Relaxed structures from a DFT study of TaCl5 adsorbed on Si0.5Ge0.5(100), with OH on each dimer's Si and H on its Ge, on alternate sides of the row

They can include metastable forms and reference structures, such as a clean host or a free molecule. Learned potentials proposed many of the starting structures, and made any amorphous part.

A slab (Cl5Ge28H24O4Si28Ta), relaxed in r2SCAN+rVV10 with the first 32 atoms held:
90
Lattice="11.0667 0 0 0 11.0667 0 0 0 32" pbc="T T F"
H 3.598 0.842 5.015
H 9.121 0.841 5.006
H 4.704 1.916 5.021
H 10.257 1.954 5.036
H 0.807 3.582 5.037
H 6.372 3.599 5.017
H 1.93 4.685 5.029
H 7.483 4.721 5.046
H 9.133 6.326 5.044
H 3.584 6.371 5
H 4.724 7.489 5.036
H 10.237 7.505 5.044
H 0.831 9.102 5.049
H 6.342 9.119 5.042
H 1.928 10.234 5.017
H 7.467 10.225 5.018
Ge 2.767 0 5.959
Ge 8.3 0 5.959
Si 0 2.767 5.959
Ge 5.533 2.767 5.959
Ge 2.767 5.533 5.959
Si 8.3 5.533 5.959
Si 0 8.3 5.959
Si 5.533 8.3 5.959
Si 1.383 1.383 7.343
Ge 6.917 1.383 7.343
Si 4.15 4.15 7.343
Ge 9.683 4.15 7.343
Si 1.383 6.917 7.343
Si 6.917 6.917 7.343
Ge 4.15 9.683 7.343
Ge 9.683 9.683 7.343
Si 2.726 2.81 8.677
Si 0.056 5.515 8.699
Ge 5.536 5.528 8.723
Ge 2.752 8.273 8.74
Si 8.257 8.307 8.688
Si 5.545 11.057 8.716
Ge 0 0.04 8.763
Ge 8.33 2.735 8.784
Ge 4.119 1.396 10
Ge 9.678 6.911 9.977
Si 1.372 4.135 10.135
Si 6.932 4.152 10.064
Si 1.397 9.691 10.06
Si 9.712 1.395 10.224
Ge 4.156 6.91 10.218
Ge 6.904 9.677 10.163
Si 8.312 5.527 11.329
Ge 5.529 2.789 11.406
Ge 11.053 8.322 11.385
Si 2.774 11.045 11.353
Ge 8.331 0.001 11.638
Si 0.037 2.765 11.559
Ge 2.721 5.501 11.635
Si 5.526 8.312 11.614
Si 1.441 1.278 12.786
Ge 9.663 4.244 12.847
Si 7.005 6.846 12.765
Si 4.081 9.76 12.843
Si 9.757 9.614 12.919
Ge 6.823 1.429 12.962
Ge 4.187 4.082 13.006
Ge 1.288 6.99 12.965
Si 6.121 5.071 14.036
Si 4.986 0.427 14.139
Ge 3.226 2.14 14.14
Ge 8.779 7.772 14.106
Ge 2.255 8.898 14.14
Si 0.48 10.61 14.078
Ge 7.821 3.311 14.156
Si 10.52 6.051 14.176
H 8.289 8.116 15.527
O 11.047 0.001 15.589
H 2.718 2.433 15.559
H 8.214 3.032 15.611
O 5.905 5.801 15.609
H 6.263 6.702 15.627
H 2.654 8.57 15.585
O 5.327 10.917 15.651
O 10.765 5.653 15.752
H 0.604 0.485 16.136
H 0.603 5.527 16.061
Cl 2.948 5.407 16.164
H 5.631 0.485 16.307
Cl 5.271 3.176 16.851
Ta 4.905 5.402 17.517
Cl 4.836 7.723 17.572
Cl 7.007 5.431 18.472
Cl 3.765 4.979 19.427

A slab (Cl5Ge28H24O4Si28Ta), relaxed in r2SCAN+rVV10 with the first 32 atoms held:
90
Lattice="11.0667 0 0 0 11.0667 0 0 0 32" pbc="T T F"
H 3.598 0.842 5.015
H 9.121 0.841 5.006
H 4.704 1.916 5.021
H 10.257 1.954 5.036
H 0.807 3.582 5.037
H 6.372 3.599 5.017
H 1.93 4.685 5.029
H 7.483 4.721 5.046
H 9.133 6.326 5.044
H 3.584 6.371 5
H 4.724 7.489 5.036
H 10.237 7.505 5.044
H 0.831 9.102 5.049
H 6.342 9.119 5.042
H 1.928 10.234 5.017
H 7.467 10.225 5.018
Ge 2.767 0 5.959
Ge 8.3 0 5.959
Si 0 2.767 5.959
Ge 5.533 2.767 5.959
Ge 2.767 5.533 5.959
Si 8.3 5.533 5.959
Si 0 8.3 5.959
Si 5.533 8.3 5.959
Si 1.383 1.383 7.343
Ge 6.917 1.383 7.343
Si 4.15 4.15 7.343
Ge 9.683 4.15 7.343
Si 1.383 6.917 7.343
Si 6.917 6.917 7.343
Ge 4.15 9.683 7.343
Ge 9.683 9.683 7.343
Si 2.723 2.811 8.673
Si 0.046 5.524 8.705
Ge 5.537 5.527 8.723
Ge 2.751 8.272 8.74
Si 8.26 8.306 8.691
Si 5.556 11.049 8.711
Ge 11.065 0.04 8.763
Ge 8.331 2.734 8.785
Ge 4.133 1.397 9.974
Ge 9.666 6.914 10.003
Si 1.364 4.138 10.127
Si 6.935 4.151 10.065
Si 1.392 9.69 10.06
Si 9.709 1.389 10.227
Ge 4.161 6.915 10.214
Ge 6.915 9.676 10.17
Si 2.799 11.042 11.321
Ge 5.534 2.774 11.39
Si 8.288 5.528 11.354
Ge 11.045 8.342 11.41
Si 0.024 2.773 11.554
Ge 2.719 5.5 11.615
Si 5.542 8.304 11.616
Ge 8.335 0.004 11.661
Si 1.478 1.297 12.737
Si 6.977 6.831 12.806
Si 4.104 9.773 12.818
Ge 9.634 4.223 12.862
Ge 6.828 1.44 12.973
Ge 4.204 4.087 12.958
Ge 1.282 6.975 12.956
Si 9.745 9.619 12.98
Si 0.575 10.591 13.995
Si 4.993 0.434 14.144
Ge 3.249 2.161 14.124
Si 6.038 5.1 14.118
Ge 8.768 7.746 14.12
Ge 2.309 8.861 14.118
Ge 7.764 3.345 14.176
Si 10.515 6.021 14.163
H 8.257 8.058 15.533
O 0.386 0.267 15.567
H 0.832 1.13 15.593
H 2.742 2.47 15.55
H 8.172 3.025 15.621
O 5.543 5.565 15.627
H 2.699 8.586 15.574
O 10.833 5.461 15.683
O 5.266 11.009 15.692
H 6.155 0.035 16.055
Cl 8.508 10.993 16.136
H 6.147 6.098 16.151
H 0.031 6.107 16.346
Cl 10.802 8.736 16.862
Cl 10.42 2.235 17.522
Ta 10.466 10.983 17.485
Cl 1.512 11.004 18.417
Cl 9.333 10.591 19.405

A slab (Cl5Ge28H24O4Si28Ta), relaxed in r2SCAN+rVV10 with the first 32 atoms held:
90
Lattice="11.0667 0 0 0 11.0667 0 0 0 32" pbc="T T F"
H 3.598 0.842 5.015
H 9.121 0.841 5.006
H 4.704 1.916 5.021
H 10.257 1.954 5.036
H 0.807 3.582 5.037
H 6.372 3.599 5.017
H 1.93 4.685 5.029
H 7.483 4.721 5.046
H 9.133 6.326 5.044
H 3.584 6.371 5
H 4.724 7.489 5.036
H 10.237 7.505 5.044
H 0.831 9.102 5.049
H 6.342 9.119 5.042
H 1.928 10.234 5.017
H 7.467 10.225 5.018
Ge 2.767 0 5.959
Ge 8.3 0 5.959
Si 0 2.767 5.959
Ge 5.533 2.767 5.959
Ge 2.767 5.533 5.959
Si 8.3 5.533 5.959
Si 0 8.3 5.959
Si 5.533 8.3 5.959
Si 1.383 1.383 7.343
Ge 6.917 1.383 7.343
Si 4.15 4.15 7.343
Ge 9.683 4.15 7.343
Si 1.383 6.917 7.343
Si 6.917 6.917 7.343
Ge 4.15 9.683 7.343
Ge 9.683 9.683 7.343
Si 2.726 2.809 8.676
Si 0.055 5.514 8.699
Ge 5.533 5.529 8.723
Ge 2.75 8.275 8.741
Si 8.257 8.308 8.687
Si 5.545 11.056 8.716
Ge 0.001 0.038 8.764
Ge 8.332 2.735 8.785
Ge 4.116 1.391 9.998
Ge 9.679 6.914 9.976
Si 1.371 4.132 10.133
Si 6.931 4.152 10.061
Si 1.396 9.691 10.066
Si 9.715 1.395 10.225
Ge 4.154 6.912 10.218
Ge 6.906 9.679 10.163
Si 8.307 5.532 11.323
Ge 5.531 2.781 11.398
Ge 11.056 8.317 11.392
Si 2.77 11.05 11.361
Ge 8.335 0 11.64
Si 0.04 2.762 11.562
Ge 2.718 5.499 11.631
Si 5.526 8.315 11.613
Si 1.445 1.282 12.807
Ge 9.659 4.246 12.83
Si 7.004 6.85 12.764
Si 4.08 9.762 12.843
Si 9.761 9.611 12.923
Ge 6.824 1.427 12.962
Ge 4.188 4.074 12.988
Ge 1.29 6.983 12.974
Si 6.107 5.071 14.02
Si 4.988 0.426 14.144
Ge 7.822 3.317 14.143
Ge 8.776 7.773 14.109
Ge 2.263 8.888 14.149
Si 0.484 10.603 14.089
Ge 3.234 2.151 14.157
Si 10.517 6.043 14.17
H 8.291 8.121 15.529
H 2.754 2.486 15.577
H 8.253 3.03 15.585
O 5.806 5.801 15.57
H 6.005 6.75 15.563
H 2.677 8.55 15.589
O 5.335 10.893 15.645
O 11.047 11.055 15.6
O 10.922 5.624 15.712
H 0.602 0.468 16.153
H 5.648 0.449 16.308
H 10.206 5.447 16.332
Cl 5.496 3.068 16.818
Cl 3.151 5.329 17.012
Ta 5.375 5.264 17.662
Cl 7.728 5.226 17.85
Cl 5.418 7.582 17.863
Cl 4.993 4.754 19.831

A slab (Cl5Ge28H24O4Si28Ta), relaxed in r2SCAN+rVV10 with the first 32 atoms held:
90
Lattice="11.0667 0 0 0 11.0667 0 0 0 32" pbc="T T F"
H 3.598 0.842 5.015
H 9.121 0.841 5.006
H 4.704 1.916 5.021
H 10.257 1.954 5.036
H 0.807 3.582 5.037
H 6.372 3.599 5.017
H 1.93 4.685 5.029
H 7.483 4.721 5.046
H 9.133 6.326 5.044
H 3.584 6.371 5
H 4.724 7.489 5.036
H 10.237 7.505 5.044
H 0.831 9.102 5.049
H 6.342 9.119 5.042
H 1.928 10.234 5.017
H 7.467 10.225 5.018
Ge 2.767 0 5.959
Ge 8.3 0 5.959
Si 0 2.767 5.959
Ge 5.533 2.767 5.959
Ge 2.767 5.533 5.959
Si 8.3 5.533 5.959
Si 0 8.3 5.959
Si 5.533 8.3 5.959
Si 1.383 1.383 7.343
Ge 6.917 1.383 7.343
Si 4.15 4.15 7.343
Ge 9.683 4.15 7.343
Si 1.383 6.917 7.343
Si 6.917 6.917 7.343
Ge 4.15 9.683 7.343
Ge 9.683 9.683 7.343
Si 2.719 2.807 8.671
Si 0.046 5.513 8.703
Ge 5.54 5.527 8.721
Ge 2.753 8.277 8.743
Si 8.258 8.308 8.684
Si 5.547 11.053 8.714
Ge 0 0.043 8.765
Ge 8.336 2.737 8.79
Ge 4.114 1.393 9.985
Ge 9.658 6.903 9.985
Si 1.353 4.115 10.13
Si 6.939 4.157 10.067
Si 1.397 9.698 10.066
Si 9.723 1.397 10.236
Ge 4.165 6.913 10.211
Ge 6.921 9.685 10.159
Si 2.766 -0.001 11.363
Ge 5.535 2.772 11.376
Si 8.287 5.54 11.364
Ge 11.046 8.321 11.375
Si 0.027 2.763 11.602
Ge 2.724 5.472 11.585
Si 5.556 8.314 11.6
Ge 8.344 0.011 11.651
Si 6.982 6.859 12.816
Si 4.126 9.78 12.797
Si 1.469 1.305 12.858
Ge 4.202 4.076 12.939
Ge 9.624 4.237 12.883
Ge 1.271 6.926 12.908
Si 9.761 9.609 12.938
Ge 6.833 1.448 12.959
Ge 2.34 8.793 14.026
Si 0.597 10.497 14.003
Si 5.016 0.428 14.136
Si 6.003 5.131 14.091
Ge 8.782 7.779 14.124
Ge 3.29 2.168 14.167
Ge 7.717 3.385 14.158
Si 10.507 6.056 14.178
H 2.651 8.563 15.523
H 2.881 2.512 15.604
H 8.05 3.116 15.63
O 5.501 5.58 15.603
H 8.348 8.131 15.556
O 0.458 10.687 15.744
O 5.322 10.937 15.659
Cl 8.601 0.209 15.837
Cl 10.914 2.53 15.791
O 10.812 5.762 15.769
H 11.042 4.862 16.027
H 6.148 0.131 16.079
H 6.098 6.118 16.13
H 1.123 10.133 16.179
Ta 10.414 0.738 17.257
Cl 1.424 1 18.247
Cl 10.147 9.762 18.306
Cl 9.213 1.996 18.708

A slab (Cl5Ge28H24O4Si28Ta), relaxed in r2SCAN+rVV10 with the first 32 atoms held:
90
Lattice="11.0667 0 0 0 11.0667 0 0 0 32" pbc="T T F"
H 3.598 0.842 5.015
H 9.121 0.841 5.006
H 4.704 1.916 5.021
H 10.257 1.954 5.036
H 0.807 3.582 5.037
H 6.372 3.599 5.017
H 1.93 4.685 5.029
H 7.483 4.721 5.046
H 9.133 6.326 5.044
H 3.584 6.371 5
H 4.724 7.489 5.036
H 10.237 7.505 5.044
H 0.831 9.102 5.049
H 6.342 9.119 5.042
H 1.928 10.234 5.017
H 7.467 10.225 5.018
Ge 2.767 0 5.959
Ge 8.3 0 5.959
Si 0 2.767 5.959
Ge 5.533 2.767 5.959
Ge 2.767 5.533 5.959
Si 8.3 5.533 5.959
Si 0 8.3 5.959
Si 5.533 8.3 5.959
Si 1.383 1.383 7.343
Ge 6.917 1.383 7.343
Si 4.15 4.15 7.343
Ge 9.683 4.15 7.343
Si 1.383 6.917 7.343
Si 6.917 6.917 7.343
Ge 4.15 9.683 7.343
Ge 9.683 9.683 7.343
Si 2.723 2.808 8.676
Si 0.05 5.513 8.702
Ge 5.537 5.528 8.723
Ge 2.754 8.277 8.738
Si 8.259 8.303 8.688
Si 5.545 11.052 8.717
Ge 0.001 0.044 8.761
Ge 8.33 2.74 8.785
Ge 4.114 1.391 9.998
Ge 9.666 6.898 9.986
Si 1.366 4.128 10.134
Si 6.94 4.162 10.069
Si 1.396 9.694 10.057
Si 9.716 1.403 10.22
Ge 4.158 6.913 10.212
Ge 6.906 9.67 10.162
Ge 5.539 2.778 11.389
Si 8.296 5.536 11.367
Ge 11.057 8.315 11.368
Si 2.77 11.047 11.366
Si 0.024 2.777 11.575
Ge 2.716 5.501 11.614
Si 5.537 8.297 11.618
Ge 8.345 11.065 11.619
Si 1.403 1.265 12.812
Si 6.992 6.851 12.82
Si 4.086 9.742 12.832
Ge 6.855 1.433 12.943
Ge 9.655 4.25 12.885
Si 9.768 9.61 12.892
Ge 4.245 4.142 12.969
Ge 1.284 6.98 12.95
Ge 3.309 2.133 13.973
Si 5.051 0.384 14.11
Si 6.112 5.116 14.148
Ge 8.762 7.819 14.111
Ge 2.273 8.871 14.133
Si 0.48 10.559 14.099
Ge 7.792 3.323 14.17
Si 10.492 6.105 14.177
H 2.784 2.472 15.467
H 8.334 8.194 15.532
H 8.189 2.973 15.614
O 5.838 5.736 15.648
H 2.678 8.528 15.575
O 5.37 10.909 15.631
O 11.009 10.927 15.613
O 10.724 5.836 15.782
H 0.467 5.391 16.062
H 0.591 0.132 16.272
H 5.593 0.499 16.299
H 5.52 5.127 16.325
Cl 2.766 5.063 16.51
Cl 0.424 2.842 16.883
Cl 5.028 2.831 17.179
Ta 2.669 2.897 17.391
Cl 2.688 0.577 17.518
Cl 2.571 3.41 19.592
